Relaxed structures from a DFT study of the reaction Si-H* + AlCl3 → Si-AlCl2* + HCl (ligand exchange on a hydrogen-ended surface) on Si(111), with one H on each top Si atom

They can include metastable forms, forms that only their symmetry keeps from distorting, and reference structures, such as a clean host or a free molecule. Many lattices were held, and may come from another functional. Learned potentials proposed many of the starting structures, and made any amorphous part.

A slab (1 Al, 3 Cl, 18 H and 54 Si atoms), relaxed in r2SCAN+rVV10 with the first 27 atoms held:
76
Lattice="11.531 0 0 -5.7655 9.9861 0 0 0 25" pbc="T T F"
H 1.922 1.11 6
H 5.765 1.11 6
H 9.609 1.11 6
H 0 4.438 6
H 3.844 4.438 6
H 7.687 4.438 6
H -1.922 7.767 6
H 1.922 7.767 6
H 5.766 7.767 6
Si 1.922 1.11 7.496
Si 5.765 1.11 7.496
Si 9.609 1.11 7.496
Si 0 4.438 7.496
Si 3.844 4.438 7.496
Si 7.687 4.438 7.496
Si -1.922 7.767 7.496
Si 1.922 7.767 7.496
Si 5.766 7.767 7.496
Si 0 0 8.28
Si 3.844 0 8.28
Si 7.687 0 8.28
Si -1.922 3.329 8.28
Si 1.922 3.329 8.28
Si 5.766 3.329 8.28
Si -3.844 6.657 8.28
Si 0 6.657 8.28
Si 3.844 6.657 8.28
Si 0 -0.001 10.625
Si -1.921 3.328 10.631
Si 1.924 3.329 10.626
Si 5.766 3.327 10.63
Si -3.843 6.657 10.631
Si 0.002 6.657 10.626
Si 3.842 6.659 10.626
Si -1.921 9.984 10.626
Si 1.923 9.983 10.627
Si 0.003 2.217 11.409
Si 3.844 2.216 11.41
Si 7.689 2.215 11.419
Si -1.918 5.548 11.418
Si 1.924 5.547 11.413
Si 5.763 5.548 11.413
Si -3.843 8.877 11.411
Si 0.002 8.875 11.411
Si 3.846 8.876 11.414
Si 0.007 2.215 13.755
Si 3.843 2.215 13.757
Si 7.691 2.183 13.779
Si 1.926 5.55 13.761
Si -1.889 5.562 13.777
Si 5.738 5.565 13.767
Si -3.841 8.878 13.758
Si 0.005 8.874 13.759
Si 3.845 8.875 13.763
Si 7.687 4.438 14.406
Si 1.925 1.107 14.525
Si 5.751 1.099 14.535
Si 9.631 1.102 14.538
Si 0.02 4.424 14.535
Si 3.835 4.427 14.533
Si -1.919 7.783 14.534
Si 1.925 7.766 14.53
Si 5.771 7.781 14.535
H 7.66 4.45 15.942
H 1.923 1.109 16.019
H 5.734 1.088 16.026
H 9.651 1.093 16.029
H 0.039 4.411 16.026
H 3.829 4.424 16.025
H -1.918 7.804 16.025
H 1.923 7.767 16.024
H 5.772 7.786 16.027
Al 7.703 4.434 17.776
Cl -2.024 5.458 18.031
Cl 7.706 2.363 18.06
Cl 5.922 5.465 18.133

A slab (1 Al, 3 Cl, 18 H and 54 Si atoms), relaxed in r2SCAN+rVV10 with the first 27 atoms held:
76
Lattice="11.531 0 0 -5.7655 9.9861 0 0 0 25" pbc="T T F"
H 1.922 1.11 6
H 5.765 1.11 6
H 9.609 1.11 6
H 0 4.438 6
H 3.844 4.438 6
H 7.687 4.438 6
H -1.922 7.767 6
H 1.922 7.767 6
H 5.766 7.767 6
Si 1.922 1.11 7.496
Si 5.765 1.11 7.496
Si 9.609 1.11 7.496
Si 0 4.438 7.496
Si 3.844 4.438 7.496
Si 7.687 4.438 7.496
Si -1.922 7.767 7.496
Si 1.922 7.767 7.496
Si 5.766 7.767 7.496
Si 0 0 8.28
Si 3.844 0 8.28
Si 7.687 0 8.28
Si -1.922 3.329 8.28
Si 1.922 3.329 8.28
Si 5.766 3.329 8.28
Si -3.844 6.657 8.28
Si 0 6.657 8.28
Si 3.844 6.657 8.28
Si -0.002 0.002 10.626
Si 3.847 0 10.624
Si 7.685 0.007 10.629
Si 1.919 3.328 10.626
Si 5.767 3.327 10.63
Si 9.604 3.331 10.631
Si -3.841 6.653 10.63
Si -0.004 6.654 10.626
Si 3.845 6.656 10.629
Si -0.004 2.22 11.411
Si 3.842 2.218 11.409
Si 7.686 2.222 11.432
Si -1.921 5.547 11.429
Si 1.921 5.548 11.406
Si 5.767 5.546 11.417
Si -3.843 8.877 11.4
Si 0.003 8.873 11.405
Si 3.842 8.878 11.408
Si -3.823 8.889 13.747
Si -0.001 8.878 13.749
Si -0.006 2.222 13.759
Si 3.842 2.212 13.755
Si 7.676 2.237 13.789
Si -1.935 5.542 13.785
Si 1.916 5.546 13.752
Si 5.775 5.521 13.774
Si 3.822 8.892 13.761
Si 5.768 7.773 14.442
Si 1.916 1.116 14.521
Si 5.758 1.101 14.528
Si 9.604 1.122 14.535
Si 0.002 4.437 14.527
Si 3.831 4.43 14.516
Si -1.915 7.769 14.525
Si 1.913 7.761 14.523
Si 7.69 4.443 14.613
H 1.92 1.103 16.016
H 5.722 1.069 16.017
H 9.623 1.111 16.03
H 0.036 4.418 16.018
H 3.811 4.415 16.009
H -1.925 7.817 16.016
H 1.916 7.762 16.018
H 5.789 7.826 15.97
H 5.892 6.769 16.858
Al 7.77 4.427 17.063
Cl 5.904 5.823 17.815
Cl -2.144 5.451 17.948
Cl 7.163 2.673 18.061

A slab (1 Al, 3 Cl, 18 H and 54 Si atoms), relaxed in r2SCAN+rVV10 with the first 27 atoms held:
76
Lattice="11.531 0 0 -5.7655 9.9861 0 0 0 25" pbc="T T F"
H 1.922 1.11 6
H 5.765 1.11 6
H 9.609 1.11 6
H 0 4.438 6
H 3.844 4.438 6
H 7.687 4.438 6
H -1.922 7.767 6
H 1.922 7.767 6
H 5.766 7.767 6
Si 1.922 1.11 7.496
Si 5.765 1.11 7.496
Si 9.609 1.11 7.496
Si 0 4.438 7.496
Si 3.844 4.438 7.496
Si 7.687 4.438 7.496
Si -1.922 7.767 7.496
Si 1.922 7.767 7.496
Si 5.766 7.767 7.496
Si 0 0 8.28
Si 3.844 0 8.28
Si 7.687 0 8.28
Si -1.922 3.329 8.28
Si 1.922 3.329 8.28
Si 5.766 3.329 8.28
Si -3.844 6.657 8.28
Si 0 6.657 8.28
Si 3.844 6.657 8.28
Si 0.001 -0.001 10.625
Si -1.92 3.328 10.631
Si 1.923 3.329 10.626
Si 5.766 3.328 10.631
Si -3.843 6.658 10.631
Si 0.003 6.658 10.627
Si 3.842 6.659 10.627
Si -1.92 9.985 10.626
Si 1.923 9.983 10.627
Si 0.003 2.217 11.41
Si 3.843 2.217 11.41
Si 7.689 2.214 11.416
Si -1.917 5.549 11.417
Si 1.924 5.547 11.412
Si 5.764 5.55 11.416
Si -3.843 8.878 11.411
Si 0.001 8.876 11.413
Si 3.846 8.877 11.414
Si 0.006 2.215 13.756
Si 3.842 2.216 13.757
Si 7.69 2.182 13.773
Si -1.888 5.563 13.776
Si 1.925 5.55 13.76
Si 5.737 5.566 13.773
Si -3.841 8.879 13.757
Si 0.004 8.874 13.761
Si 3.845 8.875 13.762
Si 7.689 4.436 14.401
Si 1.925 1.108 14.526
Si 5.751 1.101 14.534
Si 9.629 1.102 14.536
Si 0.019 4.425 14.534
Si 3.832 4.427 14.535
Si -1.921 7.783 14.536
Si 1.925 7.766 14.53
Si 5.77 7.784 14.537
H 7.683 4.434 15.936
H 1.923 1.108 16.019
H 5.736 1.092 16.025
H 9.644 1.095 16.027
H 0.036 4.415 16.024
H 3.819 4.419 16.026
H -1.922 7.8 16.026
H 1.924 7.766 16.023
H 5.77 7.8 16.028
Al 7.696 4.425 17.765
Cl 7.683 2.355 18.052
Cl -2.034 5.445 18.052
Cl 5.913 5.47 18.072

A slab (1 Al, 3 Cl, 18 H and 54 Si atoms), relaxed in r2SCAN+rVV10 with the first 27 atoms held:
76
Lattice="11.531 0 0 -5.7655 9.9861 0 0 0 25" pbc="T T F"
H 1.922 1.11 6
H 5.765 1.11 6
H 9.609 1.11 6
H 0 4.438 6
H 3.844 4.438 6
H 7.687 4.438 6
H -1.922 7.767 6
H 1.922 7.767 6
H 5.766 7.767 6
Si 1.922 1.11 7.496
Si 5.765 1.11 7.496
Si 9.609 1.11 7.496
Si 0 4.438 7.496
Si 3.844 4.438 7.496
Si 7.687 4.438 7.496
Si -1.922 7.767 7.496
Si 1.922 7.767 7.496
Si 5.766 7.767 7.496
Si 0 0 8.28
Si 3.844 0 8.28
Si 7.687 0 8.28
Si -1.922 3.329 8.28
Si 1.922 3.329 8.28
Si 5.766 3.329 8.28
Si -3.844 6.657 8.28
Si 0 6.657 8.28
Si 3.844 6.657 8.28
Si 0.001 -0.001 10.626
Si 3.843 0 10.626
Si 7.694 -0.001 10.626
Si -1.918 3.331 10.632
Si 1.922 3.328 10.627
Si 5.766 3.325 10.631
Si -0.002 6.663 10.626
Si 3.841 6.652 10.626
Si 7.685 6.657 10.632
Si 0.003 2.218 11.414
Si 3.843 2.216 11.414
Si 7.693 2.218 11.418
Si 1.915 5.547 11.407
Si 5.765 5.544 11.419
Si -1.921 5.551 11.421
Si -3.844 8.877 11.414
Si 0.005 8.883 11.407
Si 3.849 8.869 11.406
Si 0.006 2.215 13.763
Si 3.843 2.215 13.762
Si 7.699 2.187 13.777
Si -1.897 5.569 13.781
Si 1.911 5.55 13.752
Si 5.736 5.554 13.779
Si -3.842 8.877 13.763
Si 0.013 8.885 13.752
Si 3.85 8.862 13.751
Si 7.689 4.437 14.433
Si 1.925 1.106 14.531
Si 5.761 1.109 14.538
Si 9.633 1.085 14.525
Si 0.006 4.428 14.541
Si 3.816 4.429 14.526
Si -1.909 7.795 14.526
Si 1.926 7.766 14.522
Si 5.773 7.771 14.54
H 9.651 1.044 16.012
H 1.925 1.106 16.024
H 5.763 1.103 16.032
H 0.012 4.433 16.034
H 3.771 4.432 16.013
H 7.686 4.434 15.972
H -1.883 7.833 16.013
H 1.926 7.766 16.015
H 5.765 7.773 16.034
Al 7.686 4.437 17.835
Cl 8.696 2.636 18.137
Cl 5.622 4.462 18.144
Cl -2.791 6.213 18.131

A slab (1 Al, 3 Cl, 18 H and 54 Si atoms), relaxed in r2SCAN+rVV10 with the first 27 atoms held:
76
Lattice="11.531 0 0 -5.7655 9.9861 0 0 0 25" pbc="T T F"
H 1.922 1.11 6
H 5.766 1.11 6
H 9.609 1.11 6
H 0 4.438 6
H 3.844 4.438 6
H 7.687 4.438 6
H -1.922 7.767 6
H 1.922 7.767 6
H 5.766 7.767 6
Si 1.922 1.11 7.496
Si 5.766 1.11 7.496
Si 9.609 1.11 7.496
Si 0 4.438 7.496
Si 3.844 4.438 7.496
Si 7.687 4.438 7.496
Si -1.922 7.767 7.496
Si 1.922 7.767 7.496
Si 5.766 7.767 7.496
Si 0 0 8.28
Si 3.844 0 8.28
Si 7.687 0 8.28
Si -1.922 3.329 8.28
Si 1.922 3.329 8.28
Si 5.766 3.329 8.28
Si -3.844 6.658 8.28
Si 0 6.658 8.28
Si 3.844 6.658 8.28
Si 0.002 0.001 10.628
Si 3.843 0.001 10.628
Si -1.919 3.328 10.631
Si 1.922 3.327 10.628
Si 5.764 3.328 10.631
Si -3.843 6.661 10.631
Si 0.003 6.659 10.624
Si 3.843 6.659 10.624
Si 1.923 9.983 10.624
Si 0.002 2.218 11.421
Si 3.843 2.218 11.42
Si 7.689 2.216 11.41
Si -1.918 5.549 11.413
Si 1.923 5.547 11.405
Si 5.765 5.549 11.412
Si -3.843 8.878 11.422
Si 0.001 8.877 11.406
Si 3.846 8.877 11.406
Si 1.925 5.551 13.75
Si 0.006 8.874 13.75
Si 0.003 2.217 13.773
Si 3.844 2.218 13.773
Si 7.691 2.183 13.765
Si -1.887 5.566 13.769
Si 5.738 5.566 13.767
Si -3.842 8.878 13.775
Si 3.844 8.874 13.751
Si 7.691 4.437 14.396
Si 1.924 1.109 14.539
Si 5.76 1.097 14.534
Si 9.622 1.096 14.537
Si 0.02 4.435 14.536
Si 3.832 4.435 14.535
Si -1.912 7.782 14.536
Si 1.925 7.767 14.519
Si 5.762 7.781 14.538
H 7.692 4.428 15.928
H 1.924 1.11 16.033
H 5.771 1.068 16.025
H 9.61 1.068 16.027
H 0.041 4.458 16.026
H 3.813 4.459 16.025
H -1.88 7.788 16.026
H 1.925 7.767 16.013
H 5.731 7.784 16.028
Al 7.707 4.434 17.752
Cl 9.5 3.399 18.04
Cl 7.708 6.504 18.037
Cl 5.918 3.397 18.051

A slab (1 Al, 2 Cl, 17 H and 54 Si atoms), relaxed in r2SCAN+rVV10 with the first 27 atoms held:
74
Lattice="11.531 0 0 -5.7655 9.9861 0 0 0 25" pbc="T T F"
H 1.922 1.11 6
H 5.765 1.11 6
H 9.609 1.11 6
H 0 4.438 6
H 3.844 4.438 6
H 7.687 4.438 6
H -1.922 7.767 6
H 1.922 7.767 6
H 5.766 7.767 6
Si 1.922 1.11 7.496
Si 5.765 1.11 7.496
Si 9.609 1.11 7.496
Si 0 4.438 7.496
Si 3.844 4.438 7.496
Si 7.687 4.438 7.496
Si -1.922 7.767 7.496
Si 1.922 7.767 7.496
Si 5.766 7.767 7.496
Si 0 0 8.28
Si 3.844 0 8.28
Si 7.687 0 8.28
Si -1.922 3.329 8.28
Si 1.922 3.329 8.28
Si 5.766 3.329 8.28
Si -3.844 6.657 8.28
Si 0 6.657 8.28
Si 3.844 6.657 8.28
Si 0.001 0.001 10.627
Si 3.843 0 10.628
Si 7.686 0.001 10.626
Si 1.923 3.329 10.629
Si 5.767 3.329 10.628
Si 9.608 3.328 10.628
Si -3.843 6.661 10.628
Si 0.001 6.655 10.627
Si 3.843 6.657 10.629
Si 0.001 2.222 11.412
Si 3.845 2.22 11.415
Si 7.688 2.217 11.416
Si -1.922 5.547 11.413
Si 1.924 5.547 11.421
Si 5.768 5.548 11.414
Si -3.844 8.879 11.42
Si 0.001 8.875 11.409
Si 3.844 8.878 11.408
Si 0.001 2.218 13.761
Si 3.847 2.22 13.766
Si 7.69 2.215 13.765
Si 1.925 5.549 13.774
Si -1.921 5.555 13.764
Si 5.768 5.556 13.765
Si -3.844 8.881 13.772
Si 0.005 8.877 13.757
Si 3.843 8.875 13.756
Si 1.924 1.115 14.532
Si 5.767 1.106 14.526
Si 9.614 1.105 14.523
Si -0.004 4.437 14.525
Si 3.852 4.438 14.528
Si 7.69 4.434 14.533
Si -1.916 7.775 14.528
Si 1.923 7.77 14.528
Si 5.763 7.774 14.531
H 1.92 1.117 16.027
H 5.762 1.099 16.019
H 9.623 1.101 16.017
H -0.022 4.437 16.023
H 3.87 4.437 16.024
H -1.896 7.777 16.021
H 1.922 7.774 16.022
H 5.744 7.78 16.023
Al 7.681 4.453 16.954
Cl 7.685 6.247 18.024
Cl 7.684 2.694 18.079

A slab (1 Al, 2 Cl, 17 H and 54 Si atoms), relaxed in r2SCAN+rVV10 with the first 27 atoms held:
74
Lattice="11.531 0 0 -5.7655 9.9861 0 0 0 25" pbc="T T F"
H 1.922 1.11 6
H 5.766 1.11 6
H 9.609 1.11 6
H 0 4.438 6
H 3.844 4.438 6
H 7.687 4.438 6
H -1.922 7.767 6
H 1.922 7.767 6
H 5.766 7.767 6
Si 1.922 1.11 7.496
Si 5.766 1.11 7.496
Si 9.609 1.11 7.496
Si 0 4.438 7.496
Si 3.844 4.438 7.496
Si 7.687 4.438 7.496
Si -1.922 7.767 7.496
Si 1.922 7.767 7.496
Si 5.766 7.767 7.496
Si 0 0 8.28
Si 3.844 0 8.28
Si 7.687 0 8.28
Si -1.922 3.329 8.28
Si 1.922 3.329 8.28
Si 5.766 3.329 8.28
Si -3.844 6.658 8.28
Si 0 6.658 8.28
Si 3.844 6.658 8.28
Si 0.001 0.001 10.628
Si -1.919 3.327 10.628
Si 1.922 3.327 10.628
Si 5.766 3.329 10.629
Si -3.844 6.657 10.629
Si 0.001 6.658 10.627
Si 3.844 6.658 10.624
Si -1.921 9.985 10.628
Si 1.921 9.985 10.628
Si 0.002 2.218 11.418
Si 3.845 2.217 11.413
Si 7.69 2.218 11.411
Si -1.921 5.547 11.411
Si 1.924 5.548 11.406
Si 5.764 5.549 11.414
Si -3.842 8.876 11.414
Si 0 8.876 11.418
Si 3.845 8.876 11.408
Si 0.003 2.217 13.771
Si 3.845 2.22 13.762
Si 7.696 2.215 13.762
Si -1.915 5.543 13.761
Si 1.923 5.549 13.752
Si 5.759 5.552 13.765
Si -3.844 8.876 13.764
Si 0.003 8.874 13.771
Si 3.844 8.876 13.755
Si 1.927 1.108 14.529
Si 5.769 1.113 14.522
Si 9.614 1.102 14.529
Si 0.009 4.438 14.525
Si 3.839 4.438 14.524
Si 7.683 4.441 14.524
Si -1.923 7.762 14.523
Si 1.928 7.764 14.524
Si 5.764 7.771 14.526
H 1.93 1.107 16.024
H 5.778 1.129 16.02
H 9.607 1.081 16.022
H 3.826 4.433 16.017
H 0.027 4.456 16.018
H -1.933 7.746 16.021
H 1.934 7.76 16.018
H 5.763 7.782 16.02
Al 7.7 4.434 16.941
Cl 9.267 3.561 18.011
Cl 6.162 5.296 18.059

A slab (1 Al, 2 Cl, 17 H and 54 Si atoms), relaxed in r2SCAN+rVV10 with the first 27 atoms held:
74
Lattice="11.531 0 0 -5.7655 9.9861 0 0 0 25" pbc="T T F"
H 1.922 1.11 6
H 5.765 1.11 6
H 9.609 1.11 6
H 0 4.438 6
H 3.844 4.438 6
H 7.687 4.438 6
H -1.922 7.767 6
H 1.922 7.767 6
H 5.766 7.767 6
Si 1.922 1.11 7.496
Si 5.765 1.11 7.496
Si 9.609 1.11 7.496
Si 0 4.438 7.496
Si 3.844 4.438 7.496
Si 7.687 4.438 7.496
Si -1.922 7.767 7.496
Si 1.922 7.767 7.496
Si 5.766 7.767 7.496
Si 0 0 8.28
Si 3.844 0 8.28
Si 7.687 0 8.28
Si -1.922 3.329 8.28
Si 1.922 3.329 8.28
Si 5.766 3.329 8.28
Si -3.844 6.657 8.28
Si 0 6.657 8.28
Si 3.844 6.657 8.28
Si 0 -0.001 10.628
Si 3.843 -0.001 10.628
Si 7.689 0 10.628
Si -1.921 3.33 10.63
Si 1.922 3.327 10.628
Si 5.763 3.327 10.628
Si -3.841 6.656 10.629
Si 0.002 6.657 10.625
Si 3.845 6.658 10.628
Si 0.001 2.217 11.413
Si 3.843 2.217 11.418
Si 7.687 2.219 11.413
Si -1.917 5.549 11.416
Si 1.924 5.547 11.408
Si 5.767 5.546 11.413
Si -3.844 8.875 11.414
Si 0.002 8.875 11.407
Si 3.845 8.876 11.416
Si 0.003 2.218 13.763
Si 3.843 2.217 13.77
Si 7.682 2.218 13.764
Si 1.923 5.549 13.755
Si 5.761 5.543 13.764
Si -1.911 5.55 13.768
Si -3.841 8.875 13.765
Si 0.003 8.876 13.754
Si 3.842 8.875 13.768
Si 1.921 1.106 14.531
Si 5.765 1.103 14.528
Si 9.61 1.112 14.521
Si 0.009 4.435 14.526
Si 3.837 4.437 14.527
Si 7.695 4.444 14.532
Si -1.916 7.77 14.526
Si 1.919 7.765 14.524
Si 5.768 7.763 14.523
H 1.919 1.105 16.025
H 5.771 1.082 16.02
H 9.603 1.123 16.019
H 0.019 4.429 16.019
H 3.825 4.45 16.02
H -1.91 7.785 16.02
H 1.913 7.761 16.019
H 5.77 7.753 16.021
Al 7.698 4.428 16.952
Cl 6.144 3.554 18.039
Cl -2.284 5.287 18.059
